Relaxed crystal structures

In4As3P (Pmm2), relaxed in r2SCAN+rVV10:
{"group": "Pmm2", "cell": {"a": 4.264, "b": 8.531, "c": 6.032}, "sites": [["In", "1a", 0, 0, 0], ["In", "1b", 0, 0.5, 0.0151], ["In", "2h", 0.5, 0.2559, 0.4998], ["As", "1c", 0.5, 0, 0.2544], ["As", "2g", 0, 0.2536, 0.7538], ["P", "1d", 0.5, 0.5, 0.2532]]}
